Relaxed structures from a DFT study of F on C's site in SiC (P63mc)

They can include metastable forms and reference structures, such as a clean host or a free molecule. Learned potentials proposed many of the starting structures, and made any amorphous part.

A periodic cell (C79FSi80, charge -1), relaxed in HSE06:
160
Lattice="-6.1558 10.6622 0 7.6948 -2.6655 -10.0772 -12.3116 -5.3311 0" pbc="T T T"
Si 0.037 -5.344 -10.069
Si 1.523 -2.607 -10.073
Si 4.649 -2.591 -10.074
Si -6.168 -0.032 -10.076
Si -0.003 -0.006 -10.073
Si -7.629 2.658 -10.075
Si 1.469 2.675 -10.074
Si -0.028 5.331 -10.069
Si -4.46 2.511 -10.004
Si -1.705 2.525 -10.005
Si -3.069 5.634 -10.045
C -6.154 -5.325 -8.2
C -3.071 -5.335 -8.201
C -7.709 -2.661 -8.207
C -4.618 -2.668 -8.199
C -1.527 -2.667 -8.206
C 1.541 -2.649 -8.183
C 4.622 -2.646 -8.188
C -9.238 -0.001 -8.191
C -6.161 -0.007 -8.189
C -3.075 -0.011 -8.185
C 0 0.001 -8.181
C 3.075 0.011 -8.189
C -10.769 2.659 -8.21
C -7.684 2.662 -8.191
C 1.524 2.67 -8.184
C -6.146 5.332 -8.186
C -3.077 5.34 -8.21
C -0.007 5.334 -8.184
C -4.616 2.642 -8.134
C -1.546 2.647 -8.135
Si -4.614 -6.227 -7.574
Si -3.067 -3.553 -7.574
Si 0.003 -3.552 -7.555
Si -6.168 -3.546 -7.572
Si -7.698 -0.892 -7.558
Si -4.619 -0.893 -7.554
Si -1.537 -0.896 -7.553
Si -9.23 1.778 -7.564
Si 3.072 1.785 -7.557
Si -7.69 4.441 -7.553
Si -4.621 4.434 -7.557
Si -1.538 4.437 -7.559
Si 1.534 4.446 -7.555
Si 0.003 7.115 -7.56
Si 1.542 -0.876 -7.544
Si 4.619 -0.872 -7.547
Si -6.16 1.768 -7.542
Si -3.081 1.759 -7.514
Si -0.001 1.775 -7.539
Si -3.074 7.133 -7.547
C -7.684 -6.21 -5.669
C -9.236 -3.55 -5.661
C -6.187 -3.535 -5.705
C -3.045 -3.536 -5.705
C -10.775 -0.888 -5.661
C -7.697 -0.889 -5.662
C -4.617 -0.89 -5.677
C -1.534 -0.886 -5.657
C 1.546 -0.882 -5.652
C -12.314 1.774 -5.668
C -9.232 1.772 -5.669
C -6.164 1.774 -5.654
C -10.771 4.401 -5.707
C -7.702 4.448 -5.674
C -4.618 4.446 -5.662
C -1.547 4.443 -5.665
C -6.151 7.112 -5.66
C -3.075 7.112 -5.662
C -3.08 1.77 -5.635
C 0.003 1.776 -5.647
Si -4.616 -2.716 -5.056
Si -10.771 2.661 -5.052
Si -9.212 -5.328 -5.033
Si -6.089 -5.298 -5.036
Si -10.77 -2.666 -5.033
Si -7.691 -2.667 -5.044
Si -1.54 -2.666 -5.043
Si -9.23 0.001 -5.041
Si -6.149 -0.005 -5.044
Si -3.086 -0.01 -5.036
Si 0.004 0 -5.029
Si -13.843 2.681 -5.044
Si -7.701 2.677 -5.044
Si -4.625 2.665 -5.037
Si -1.541 2.665 -5.035
Si -6.175 5.332 -5.039
Si -3.084 5.334 -5.038
Si -0.005 5.333 -5.043
Si -9.293 5.361 -5.041
Si -4.615 8.001 -5.037
C -4.613 -2.574 -3.172
C -12.314 -0.002 -3.154
C -9.23 -0.007 -3.15
C -6.156 0.016 -3.155
C -13.854 2.654 -3.156
C -10.773 2.657 -3.157
C -7.698 2.664 -3.156
C -3.087 5.333 -3.151
Si -10.773 6.234 -3.213
C -9.221 -5.327 -3.139
C -10.766 -2.667 -3.146
C -7.677 -2.672 -3.143
C -3.072 0.022 -3.149
C 0.004 0.001 -3.141
C -4.625 2.678 -3.148
C -1.536 2.677 -3.149
C -12.359 5.281 -3.141
C -9.184 5.287 -3.144
C -6.169 5.341 -3.143
C -7.707 7.996 -3.142
C -4.617 8 -3.149
Si -7.662 -4.456 -2.494
Si -10.758 -4.447 -2.519
Si -12.305 -1.776 -2.521
Si -9.219 -1.786 -2.519
Si -6.146 -1.751 -2.524
Si -3.082 -1.746 -2.521
Si -13.857 0.884 -2.525
Si -10.771 0.88 -2.525
Si -7.693 0.896 -2.53
Si -4.618 0.901 -2.523
Si -1.532 0.902 -2.525
Si -12.315 3.534 -2.514
Si -9.234 3.543 -2.516
Si -15.382 3.554 -2.52
Si -6.171 3.564 -2.52
Si -3.083 3.559 -2.522
Si -7.726 6.212 -2.496
Si -4.632 6.223 -2.522
Si -6.162 8.88 -2.519
F -10.735 6.938 -0.844
C -10.732 -4.455 -0.626
C -12.299 -1.782 -0.63
C -9.208 -1.802 -0.626
C -6.179 -1.692 -0.618
C -3.041 -1.674 -0.616
C -10.77 0.843 -0.63
C -13.87 0.864 -0.63
C -7.7 0.901 -0.633
C -4.615 0.919 -0.623
C -1.508 0.921 -0.631
C -15.384 3.546 -0.625
C -12.317 3.456 -0.624
C -9.24 3.476 -0.627
C -6.174 3.566 -0.623
C -3.083 3.558 -0.629
C -13.716 6.193 -0.597
C -7.831 6.206 -0.596
C -4.66 6.221 -0.628
C -6.168 8.873 -0.626
Si -10.757 -2.675 -0.005
Si -13.841 -2.648 -0.004
Si -12.318 -0.014 -0.005
Si -9.22 -0.019 -0.01
Si -10.772 2.603 0
Si -4.625 2.69 0
Si -18.448 5.326 -0.012
Si -3.107 5.33 -0.01
Si -4.624 7.997 -0.003

A periodic cell (C79FSi80, net moment 1 μB), relaxed in HSE06:
160
Lattice="-6.1558 10.6622 0 7.6948 -2.6655 -10.0772 -12.3116 -5.3311 0" pbc="T T T"
Si 0.004 -5.329 -10.073
Si -4.614 -2.664 -10.065
Si -1.521 -2.675 -10.05
Si -6.173 -0.003 -10.052
Si -4.62 2.678 -10.05
Si -1.536 2.661 -10.061
Si -3.066 -0.007 -10.049
Si 0.019 -0.012 -10.05
C -6.167 -5.315 -8.223
C -3.065 -5.322 -8.218
C -7.7 -2.659 -8.196
C -4.619 -2.665 -8.179
C -1.532 -2.67 -8.168
C 1.537 -2.668 -8.192
C 4.601 -2.661 -8.222
C -9.24 0 -8.19
C -6.16 -0.002 -8.172
C -3.082 0.002 -8.165
C 0.007 -0.007 -8.169
C 3.077 0.001 -8.194
C -10.779 2.67 -8.21
C -7.695 2.666 -8.193
C -4.616 2.668 -8.17
C -1.54 2.667 -8.173
C 1.536 2.665 -8.191
C -6.153 5.332 -8.182
C -3.076 5.327 -8.19
C -0.004 5.314 -8.22
Si -4.619 -6.182 -7.634
Si -3.077 -3.558 -7.553
Si -6.163 -3.545 -7.565
Si -7.701 -0.888 -7.552
Si 1.543 -0.894 -7.553
Si 4.616 -0.886 -7.578
Si -9.231 1.776 -7.583
Si 0.001 1.776 -7.551
Si 3.077 1.779 -7.563
Si -7.694 4.443 -7.563
Si -1.537 4.444 -7.553
Si 1.534 4.442 -7.563
Si -3.084 7.106 -7.569
Si -0.032 7.091 -7.636
Si 0.004 -3.557 -7.547
Si -4.618 -0.891 -7.543
Si -1.538 -0.892 -7.544
Si -6.158 1.777 -7.55
Si -3.076 1.778 -7.541
Si -4.615 4.446 -7.549
C -12.359 1.763 -5.771
C -10.783 4.491 -5.769
C -7.699 -6.216 -5.681
C -3.082 -3.575 -5.654
C -9.236 -3.548 -5.67
C -6.166 -3.541 -5.674
C -10.773 -0.881 -5.667
C -7.702 -0.878 -5.66
C -4.614 -0.895 -5.653
C -1.539 -0.897 -5.653
C 1.538 -0.892 -5.663
C -9.26 1.794 -5.662
C -6.161 1.774 -5.657
C -3.073 1.78 -5.651
C 0.002 1.778 -5.658
C -7.696 4.435 -5.666
C -4.612 4.443 -5.657
C -1.526 4.455 -5.653
C -6.158 7.102 -5.657
C -3.091 7.108 -5.677
Si -10.845 2.708 -5.371
Si -6.164 -5.315 -5.071
Si -1.558 7.997 -5.073
Si -10.772 -2.66 -5.04
Si -7.701 -2.659 -5.036
Si -4.618 -2.677 -5.036
Si -1.545 -2.68 -5.035
Si -12.294 0.027 -5.041
Si -9.241 0.005 -5.032
Si -6.153 -0.006 -5.035
Si -3.074 -0.002 -5.034
Si 0 -0.003 -5.039
Si 3.07 0.006 -5.046
Si -7.697 2.667 -5.029
Si -4.615 2.666 -5.034
Si -1.531 2.676 -5.035
Si -9.245 5.3 -5.041
Si -6.155 5.325 -5.037
Si -3.072 5.338 -5.036
Si -4.623 7.995 -5.036
F -11.234 2.925 -3.788
C -9.257 -5.315 -3.167
C -7.696 -2.661 -3.15
C -10.768 -2.648 -3.153
C -0.008 -0.006 -3.153
C -13.913 2.65 -3.191
C -6.155 5.314 -3.15
C -12.321 5.386 -3.19
C -4.638 7.996 -3.151
C -4.608 -2.692 -3.148
C -9.19 -0.012 -3.149
C -6.125 -0.023 -3.149
C -3.064 -0.001 -3.149
C -12.227 0.11 -3.142
C -7.649 2.631 -3.145
C -4.598 2.662 -3.15
C -1.513 2.698 -3.149
C -9.277 5.198 -3.142
C -3.063 5.34 -3.149
C -7.715 7.957 -3.15
Si -10.783 -4.433 -2.533
Si -7.715 -4.442 -2.517
Si -9.22 -1.775 -2.521
Si -6.146 -1.798 -2.52
Si -3.079 -1.789 -2.526
Si -12.277 -1.716 -2.526
Si -13.827 0.909 -2.522
Si -7.651 0.861 -2.518
Si -4.602 0.884 -2.524
Si -1.529 0.903 -2.528
Si -6.137 3.542 -2.516
Si -15.412 3.573 -2.519
Si -3.067 3.564 -2.526
Si -10.769 6.182 -2.521
Si -7.722 6.157 -2.526
Si -4.617 6.222 -2.522
Si -6.174 8.869 -2.527
Si -10.606 0.972 -2.415
Si -9.214 3.367 -2.413
Si -12.751 3.806 -2.368
C -10.772 -4.438 -0.637
C -12.305 -1.763 -0.634
C -9.222 -1.773 -0.628
C -6.15 -1.784 -0.623
C -13.844 0.897 -0.623
C -10.756 0.875 -0.555
C -7.687 0.882 -0.619
C -4.617 0.89 -0.634
C -1.539 0.895 -0.636
C -9.211 3.545 -0.552
C -6.151 3.548 -0.622
C -15.401 3.551 -0.622
C -12.313 3.553 -0.592
C -3.079 3.562 -0.635
C -13.85 6.226 -0.619
C -10.772 6.205 -0.621
C -7.701 6.202 -0.634
C -4.621 6.219 -0.627
C -9.236 8.88 -0.633
C -6.164 8.881 -0.634
Si -10.762 -2.657 -0.022
Si -6.149 -0.006 -0.002
Si -3.082 0.001 -0.026
Si 0 0.001 -0.026
Si -4.612 2.665 -0.006
Si -1.541 2.678 -0.028
Si -15.389 5.332 -0.009
Si -6.158 5.325 -0.004
Si -3.078 5.337 -0.008
Si -10.77 7.988 -0.004
Si -7.699 7.981 -0.025
Si -4.626 7.994 -0.005

A periodic cell (C79FSi80, charge +3), relaxed in HSE06:
160
Lattice="-6.1558 10.6622 0 7.6948 -2.6655 -10.0772 -12.3116 -5.3311 0" pbc="T T T"
Si -7.691 -2.669 -10.073
Si 1.546 -2.661 -10.076
Si 0 0.004 -10.074
Si 3.08 0 -10.076
Si -1.537 2.665 -10.075
Si 1.537 2.664 -10.074
Si 3.073 5.332 -10.076
C -6.155 -5.331 -8.189
C -3.092 -5.323 -8.195
C -7.694 -2.666 -8.187
C -4.617 -2.666 -8.189
C -1.538 -2.664 -8.185
C 1.539 -2.666 -8.187
C 4.617 -2.666 -8.189
C -9.233 0 -8.187
C -6.158 0.002 -8.187
C -3.077 0.001 -8.189
C 0 0.001 -8.19
C 3.078 0.001 -8.19
C -10.774 2.664 -8.186
C -7.697 2.659 -8.184
C -4.618 2.666 -8.183
C -1.539 2.665 -8.19
C 1.539 2.665 -8.19
C -6.152 5.337 -8.184
C -3.081 5.331 -8.187
C -0.002 5.331 -8.19
Si -7.704 4.447 -7.916
Si -4.635 -6.229 -7.57
Si -6.159 -3.554 -7.56
Si -3.079 -3.535 -7.569
Si 0.002 -3.534 -7.572
Si -7.696 -0.894 -7.562
Si -4.614 -0.887 -7.565
Si -1.538 -0.879 -7.559
Si 1.54 -0.882 -7.563
Si 4.613 -0.889 -7.562
Si -9.251 1.766 -7.573
Si -6.144 1.769 -7.573
Si -3.071 1.775 -7.559
Si 0 1.778 -7.559
Si 3.077 1.776 -7.56
Si -4.604 4.436 -7.573
Si -1.537 4.44 -7.563
Si 1.534 4.439 -7.563
Si -3.074 7.111 -7.561
Si -0.007 7.104 -7.56
C -7.695 -6.221 -5.666
C -9.236 -3.554 -5.665
C -6.154 -3.555 -5.664
C -3.069 -3.556 -5.669
C -10.781 -0.893 -5.668
C -7.695 -0.892 -5.663
C -4.61 -0.886 -5.668
C -1.539 -0.889 -5.665
C 1.538 -0.88 -5.667
C -12.309 1.777 -5.664
C -9.244 1.775 -5.669
C -6.154 1.788 -5.67
C -3.082 1.78 -5.664
C -0.004 1.776 -5.665
C -10.766 4.436 -5.669
C -4.625 4.436 -5.67
C -1.538 4.439 -5.667
C -6.159 7.118 -5.669
C -3.075 7.111 -5.663
F -7.87 4.541 -5.589
Si -9.232 -5.326 -5.041
Si -6.179 -5.325 -5.036
Si -7.7 -2.674 -5.04
Si -4.634 -2.654 -5.034
Si -1.543 -2.645 -5.023
Si -9.248 -0.046 -5.033
Si -6.15 -0.04 -5.031
Si -3.073 0.004 -5.034
Si -0.002 0.005 -5.038
Si -13.844 2.67 -5.036
Si -10.791 2.66 -5.023
Si -4.601 2.658 -5.018
Si -1.537 2.663 -5.037
Si 1.534 2.658 -5.041
Si -3.036 5.346 -5.029
Si 0 5.331 -5.037
Si -9.398 5.425 -4.973
Si -4.583 8.032 -5.031
Si -7.703 2.343 -4.92
Si -5.878 5.501 -4.919
C -9.234 -5.331 -3.151
C -10.775 -2.666 -3.152
C -7.694 -2.666 -3.15
C -4.614 -2.666 -3.15
C -12.311 0 -3.151
C -0.002 0 -3.152
C -1.54 2.665 -3.151
C -12.309 5.329 -3.151
C -9.225 5.326 -3.152
C -9.235 -0.003 -3.15
C -6.154 -0.002 -3.149
C -3.077 0 -3.15
C -13.849 2.665 -3.149
C -10.775 2.663 -3.148
C -7.695 2.67 -3.141
C -4.613 2.664 -3.148
C -6.16 5.329 -3.14
C -3.075 5.332 -3.147
C -7.694 8 -3.148
C -4.615 7.999 -3.148
Si -10.776 -4.444 -2.531
Si -7.696 -4.444 -2.528
Si -12.315 -1.777 -2.527
Si -9.238 -1.785 -2.527
Si -6.155 -1.782 -2.52
Si -3.079 -1.77 -2.513
Si -13.843 0.891 -2.514
Si -10.778 0.883 -2.514
Si -7.695 0.851 -2.491
Si -4.609 0.883 -2.511
Si -1.538 0.89 -2.517
Si -9.254 3.547 -2.508
Si -6.134 3.542 -2.507
Si -15.383 3.558 -2.522
Si -12.317 3.553 -2.514
Si -3.068 3.553 -2.512
Si -10.79 6.229 -2.505
Si -7.699 6.241 -2.507
Si -4.583 6.239 -2.489
Si -6.154 8.894 -2.514
C -10.776 -4.443 -0.63
C -12.321 -1.772 -0.629
C -9.235 -1.775 -0.629
C -6.149 -1.773 -0.624
C -13.851 0.889 -0.622
C -10.773 0.889 -0.623
C -7.694 0.889 -0.616
C -4.616 0.889 -0.623
C -1.539 0.889 -0.623
C -15.39 3.547 -0.624
C -12.312 3.554 -0.622
C -9.233 3.555 -0.628
C -6.157 3.554 -0.629
C -3.079 3.555 -0.623
C -13.849 6.219 -0.628
C -10.771 6.219 -0.621
C -7.695 6.219 -0.627
C -4.617 6.219 -0.615
C -9.233 8.886 -0.623
C -6.156 8.885 -0.623
Si -10.789 -2.658 -0.054
Si -7.685 -2.659 -0.05
Si -15.392 5.32 -0.051
Si -12.314 0.004 -0.003
Si -9.238 0.004 -0.002
Si -3.077 0 0
Si -0.007 -0.002 -0.006
Si -13.848 2.662 -0.002
Si -10.773 2.665 0
Si -1.544 2.663 -0.003
Si -12.308 5.327 -0.004
Si -10.765 7.998 0
Si -7.696 7.999 0

A periodic cell (C79FSi80, charge +3), relaxed in HSE06:
160
Lattice="-6.1558 10.6622 0 7.6948 -2.6655 -10.0772 -12.3116 -5.3311 0" pbc="T T T"
Si 0.007 -5.33 -10.075
Si -4.645 -2.679 -10.056
Si -1.515 -2.678 -10.055
Si 1.547 -2.668 -10.073
Si -6.172 -0.007 -10.064
Si 0.024 -0.012 -10.054
Si -4.617 2.683 -10.064
Si -1.541 2.696 -10.055
Si 1.541 2.668 -10.075
Si 4.607 2.662 -10.075
Si -3.078 5.341 -10.074
C -6.165 -5.323 -8.197
C -3.072 -5.322 -8.197
C -7.697 -2.665 -8.189
C -4.618 -2.665 -8.183
C -1.539 -2.664 -8.184
C 1.536 -2.664 -8.188
C 4.605 -2.662 -8.198
C -9.233 -0.008 -8.197
C -6.156 0.002 -8.187
C -3.077 -0.001 -8.206
C 0 0.002 -8.184
C 3.075 0.002 -8.19
C -10.775 2.667 -8.16
C -7.687 2.67 -8.197
C -4.617 2.666 -8.187
C -1.54 2.665 -8.184
C 1.537 2.665 -8.191
C -6.155 5.333 -8.191
C -3.08 5.332 -8.188
C -0.004 5.322 -8.197
Si -4.619 -6.177 -7.61
Si 0.003 -3.554 -7.555
Si -6.163 -3.548 -7.558
Si -3.077 -3.548 -7.557
Si -7.693 -0.893 -7.561
Si -4.618 -0.886 -7.557
Si -1.538 -0.886 -7.556
Si 1.54 -0.889 -7.555
Si 4.609 -0.885 -7.567
Si -9.202 1.759 -7.61
Si -6.151 1.778 -7.559
Si -3.079 1.777 -7.559
Si 0.002 1.778 -7.555
Si 3.076 1.776 -7.56
Si -7.689 4.448 -7.569
Si -4.616 4.446 -7.557
Si -1.547 4.442 -7.558
Si 1.537 4.437 -7.569
Si -3.087 7.108 -7.559
Si -0.039 7.089 -7.611
C -7.698 -6.217 -5.669
C -9.235 -3.553 -5.664
C -6.157 -3.554 -5.663
C -3.08 -3.554 -5.663
C -10.774 -0.892 -5.67
C -7.699 -0.885 -5.664
C -4.62 -0.886 -5.665
C -1.544 -0.886 -5.667
C 1.537 -0.887 -5.663
C -12.334 1.766 -5.679
C -9.218 1.769 -5.674
C -6.161 1.78 -5.663
C -3.081 1.775 -5.668
C -0.003 1.777 -5.663
C -7.692 4.447 -5.67
C -4.615 4.444 -5.664
C -1.539 4.444 -5.663
C -10.774 4.468 -5.679
C -6.156 7.11 -5.663
C -3.077 7.11 -5.663
Si -10.778 2.669 -5.534
Si -6.176 -5.323 -5.054
Si -9.242 -0.018 -5.061
Si -7.682 2.683 -5.06
Si -9.215 5.339 -5.06
Si 0.003 5.311 -5.061
Si -1.557 8.01 -5.054
Si -7.698 -2.665 -5.049
Si -4.618 -2.662 -5.042
Si -1.537 -2.66 -5.046
Si -6.157 0.002 -5.042
Si -3.08 0.001 -5.04
Si -0.004 0 -5.042
Si 3.069 0.004 -5.044
Si -4.615 2.668 -5.047
Si -1.543 2.661 -5.047
Si 1.536 2.656 -5.046
Si -6.147 5.338 -5.046
Si -3.078 5.333 -5.042
Si -4.62 8 -5.043
C -9.233 -5.33 -3.152
C -10.775 -2.668 -3.151
C -7.688 -2.662 -3.158
C -4.619 -2.666 -3.152
C -12.322 0.003 -3.162
C -9.233 0.016 -3.162
C -6.164 0.005 -3.151
C -3.083 0.001 -3.152
C -0.004 0.001 -3.152
C -13.841 2.659 -3.158
C -7.709 2.658 -3.162
C -4.618 2.663 -3.158
C -1.55 2.662 -3.156
C -12.301 5.328 -3.159
C -9.241 5.34 -3.162
C -6.154 5.334 -3.153
C -3.075 5.333 -3.152
C -7.697 8.006 -3.155
C -4.618 7.996 -3.152
F -10.951 2.769 -3.029
Si -10.779 -4.45 -2.52
Si -7.71 -4.43 -2.517
Si -12.328 -1.819 -2.515
Si -9.227 -1.814 -2.514
Si -6.152 -1.772 -2.516
Si -3.081 -1.771 -2.519
Si -13.867 0.885 -2.503
Si -7.684 0.883 -2.497
Si -4.617 0.888 -2.519
Si -1.544 0.882 -2.52
Si -15.41 3.56 -2.518
Si -12.465 3.643 -2.457
Si -6.119 3.568 -2.512
Si -3.081 3.556 -2.519
Si -10.777 6.238 -2.503
Si -4.612 6.223 -2.519
Si -7.665 6.253 -2.515
Si -6.155 8.892 -2.52
Si -10.783 0.576 -2.408
Si -8.967 3.72 -2.407
C -10.774 -4.442 -0.622
C -12.315 -1.777 -0.627
C -9.231 -1.777 -0.627
C -6.156 -1.775 -0.625
C -13.854 0.889 -0.619
C -10.774 0.878 -0.619
C -7.695 0.889 -0.617
C -4.62 0.891 -0.628
C -1.54 0.888 -0.622
C -15.389 3.554 -0.628
C -12.313 3.555 -0.628
C -9.226 3.56 -0.619
C -6.156 3.554 -0.626
C -3.082 3.556 -0.628
C -13.848 6.221 -0.629
C -10.774 6.222 -0.62
C -7.695 6.221 -0.627
C -4.619 6.219 -0.627
C -9.235 8.886 -0.627
C -6.156 8.888 -0.622
Si -10.771 -2.666 -0.007
Si -3.084 0.002 -0.012
Si -0.003 0.001 -0.009
Si -10.776 2.668 -0.004
Si -4.614 2.663 0
Si -1.55 2.665 -0.009
Si -15.388 5.333 -0.009
Si -7.698 8.001 -0.01
Si -4.619 7.992 -0.01

A periodic cell (C79FSi80, charge +2, net moment 1 μB), relaxed in HSE06:
160
Lattice="-6.1558 10.6622 0 7.6948 -2.6655 -10.0772 -12.3116 -5.3311 0" pbc="T T T"
Si 0.006 -5.332 -10.075
Si -4.636 -2.678 -10.059
Si -1.514 -2.681 -10.054
Si 0.028 -0.011 -10.054
Si -1.536 2.689 -10.058
C -6.165 -5.321 -8.2
C -3.075 -5.324 -8.198
C -7.7 -2.66 -8.193
C -4.621 -2.664 -8.184
C -1.537 -2.666 -8.181
C 1.535 -2.664 -8.191
C 4.605 -2.661 -8.201
C -9.237 0.004 -8.189
C -6.155 0.004 -8.197
C -3.081 0.002 -8.206
C 0.002 0.001 -8.181
C 3.074 0.004 -8.192
C -10.781 2.672 -8.187
C -7.698 2.668 -8.189
C -4.619 2.662 -8.197
C -1.541 2.669 -8.183
C 1.536 2.669 -8.191
C -6.157 5.331 -8.19
C -3.08 5.331 -8.192
C -0.005 5.327 -8.199
Si -4.623 -6.192 -7.6
Si -3.079 -3.551 -7.558
Si 0.002 -3.555 -7.555
Si -6.165 -3.546 -7.563
Si -7.697 -0.885 -7.565
Si -4.619 -0.885 -7.561
Si -1.54 -0.887 -7.559
Si 1.54 -0.889 -7.555
Si 4.609 -0.884 -7.571
Si -9.233 1.778 -7.581
Si -6.157 1.778 -7.562
Si -3.08 1.778 -7.561
Si 0 1.78 -7.556
Si 3.074 1.78 -7.562
Si -7.695 4.447 -7.565
Si -4.618 4.443 -7.562
Si -1.544 4.446 -7.558
Si 1.535 4.443 -7.566
Si -3.087 7.108 -7.566
Si -0.026 7.101 -7.601
C -7.704 -6.213 -5.672
C -3.083 -3.555 -5.663
C -9.238 -3.548 -5.667
C -6.163 -3.543 -5.67
C -10.776 -0.885 -5.667
C -7.7 -0.877 -5.668
C -4.62 -0.885 -5.668
C -1.545 -0.887 -5.668
C 1.534 -0.887 -5.664
C -12.343 1.773 -5.692
C -6.163 1.779 -5.667
C -3.081 1.777 -5.67
C -0.003 1.78 -5.664
C -7.697 4.445 -5.667
C -4.618 4.442 -5.667
C -1.54 4.448 -5.662
C -10.784 4.474 -5.693
C -6.16 7.108 -5.664
C -3.089 7.109 -5.67
C -9.252 1.79 -5.644
Si -10.816 2.692 -5.322
Si -6.18 -5.31 -5.064
Si -9.242 -0.007 -5.051
Si -9.227 5.335 -5.055
Si 0 5.326 -5.055
Si -1.569 8.007 -5.064
Si -7.702 -2.658 -5.049
Si -4.62 -2.662 -5.044
Si -1.542 -2.662 -5.046
Si -6.156 0.003 -5.043
Si -3.081 0.002 -5.043
Si -0.006 0.002 -5.044
Si 3.066 0.007 -5.046
Si -7.688 2.677 -5.05
Si -4.616 2.667 -5.046
Si -1.542 2.666 -5.046
Si 1.534 2.664 -5.045
Si -6.152 5.334 -5.045
Si -3.081 5.333 -5.044
Si -4.627 8 -5.045
F -11.133 2.874 -3.453
C -9.241 -5.326 -3.154
C -10.773 -2.662 -3.153
C -7.69 -2.661 -3.159
C -4.617 -2.671 -3.155
C -12.309 0.016 -3.157
C -9.207 -0.013 -3.159
C -6.151 -0.002 -3.153
C -3.079 -0.001 -3.155
C -0.005 0.001 -3.155
C -13.882 2.667 -3.166
C -7.664 2.651 -3.158
C -4.604 2.664 -3.158
C -1.541 2.667 -3.157
C -9.242 5.321 -3.158
C -6.154 5.33 -3.154
C -3.075 5.336 -3.154
C -12.325 5.355 -3.166
C -7.701 7.999 -3.156
C -4.631 7.996 -3.155
Si -10.783 -4.442 -2.523
Si -7.718 -4.42 -2.52
Si -12.318 -1.795 -2.52
Si -9.224 -1.804 -2.516
Si -6.15 -1.777 -2.519
Si -3.081 -1.775 -2.523
Si -13.86 0.89 -2.512
Si -7.674 0.878 -2.507
Si -4.611 0.888 -2.522
Si -1.543 0.887 -2.524
Si -15.43 3.563 -2.521
Si -6.116 3.56 -2.515
Si -3.073 3.557 -2.523
Si -12.512 3.669 -2.496
Si -10.775 6.227 -2.511
Si -7.679 6.235 -2.519
Si -4.616 6.224 -2.52
Si -6.164 8.89 -2.522
Si -10.741 0.636 -2.411
Si -8.994 3.654 -2.411
C -12.303 3.549 -0.663
C -10.775 -4.44 -0.628
C -12.313 -1.776 -0.629
C -9.228 -1.779 -0.627
C -6.155 -1.778 -0.627
C -13.85 0.889 -0.625
C -10.767 0.87 -0.597
C -7.692 0.888 -0.62
C -4.619 0.891 -0.63
C -1.542 0.891 -0.629
C -15.392 3.556 -0.629
C -9.214 3.559 -0.597
C -6.151 3.555 -0.626
C -3.08 3.558 -0.63
C -13.851 6.219 -0.628
C -10.771 6.219 -0.625
C -7.695 6.221 -0.629
C -4.619 6.223 -0.627
C -9.236 8.886 -0.63
C -6.158 8.888 -0.628
Si -10.771 -2.664 -0.007
Si -6.148 -0.003 0
Si -3.083 0.002 -0.013
Si -0.005 0.003 -0.012
Si -13.863 2.658 -0.002
Si -10.766 2.662 -0.01
Si -4.612 2.665 -0.002
Si -1.547 2.667 -0.011
Si -15.394 5.333 -0.004
Si -12.309 5.344 -0.001
Si -6.155 5.333 0
Si -3.086 5.331 -0.002
Si -10.772 8.003 -0.002
Si -7.697 8 -0.01
Si -4.623 7.998 -0.005
